Hexagonal Y2SSe2 from first principles

Y2SSe2 was modelled from La2SSe2 (P-6m2; itself a randomly generated crystal) by replacing La by Y.

Method
PBE: plane-wave DFT (VASP), gave the structure
G0W0@PBE: many-body GW (ABINIT), at the PBE geometry
MACE-MPA-0: machine-learned potential, relaxed for itself
rSCAN: meta-GGA DFT (VASP), at the PBE geometry

Computing times, on virtual CPUs of a shared server
Method | k-points | One run
PBE (VASP) | 6×6×3 | not given
rSCAN (VASP) | 6×6×3 | not given
HSE06@PBE (GPAW) | 3×3×2 | 35 s on 2 CPUs
G0W0@PBE (ABINIT) | 3×3×1 | not given
MACE-MPA-0 | n/a | under 1 s on 1 CPU
One run is the wall time to compute the 5-atom cell from scratch, at fixed geometry with those k-points, plus any analysis of its bands, orbitals and charges, which differs between methods.

The G0W0@PBE gap is rough, as its k-mesh is coarse. The formation energy's elemental references include the S8 molecule.

Properties
Band gap (eV): PBE gives 0.91, G0W0@PBE gives 2.09, rSCAN gives 1.19
Formation energy (eV/atom): PBE gives −1.721, MACE-MPA-0 gives −1.715
Volume per atom (Å³): PBE gives 30.07, MACE-MPA-0 gives 30.37
Bulk modulus (GPa): MACE-MPA-0 gives 47
Harmonic-mean electron mass (m_e): PBE gives 0.839, rSCAN gives 0.822
Harmonic-mean hole mass (m_e): PBE gives 0.30, rSCAN gives 0.32

In PBE the gap is indirect; the valence edge is mainly Se p; the conduction edge is mainly Y d.

Stability
At 0 K, MACE-MPA-0 finds it unstable, with imaginary vibration at the zone centre (down to 51i cm⁻¹).

Structure
The crystal is hexagonal (P-6m2). Its primitive cell in extended XYZ format, in Å:
5
Lattice="2.1883 0 3.7902 -4.3765 0 0 0 -9.0627 0" pbc="T T T"
S 0 -4.531 0
Se 0 -1.623 2.527
Se 0 -7.44 2.527
Y -2.188 0 1.263
Y 0 -4.531 2.527